Relaxed structures: Ag9In4 with Al on 3 of 16 In sites

The cell and atoms relaxed within their starting symmetry. The learned potential PET-MAD chose the sites of any additives.

The crystal (Ag36Al3In13), relaxed in r2SCAN:
{"group": "R3m", "cell": {"a": 13.959, "c": 17.014}, "sites": [["Ag", "3a", 0, 0, 0.1778], ["Ag", "3a", 0, 0, 0.6643], ["Ag", "3a", 0, 0, 0.8938], ["Ag", "9b", 0.0704, 0.1408, 0.038], ["Ag", "9b", 0.0919, 0.546, 0.0533], ["Ag", "9b", 0.0949, 0.5474, 0.546], ["Ag", "9b", 0.103, 0.5515, 0.3518], ["Ag", "9b", 0.1958, 0.0979, 0.2777], ["Ag", "9b", 0.2118, 0.4237, 0.7839], ["Ag", "9b", 0.2173, 0.4346, 0.2825], ["Ag", "9b", 0.2209, 0.4417, 0.6099], ["Ag", "9b", 0.2215, 0.1108, 0.4444], ["Ag", "18c", 0.015, 0.376, 0.1834], ["Al", "9b", 0.0705, 0.1411, 0.5342], ["In", "3a", 0, 0, 0.375], ["In", "9b", 0.1012, 0.5506, 0.8636], ["In", "9b", 0.1817, 0.0908, 0.7797], ["In", "18c", 0.0119, 0.3673, 0.6823]]}
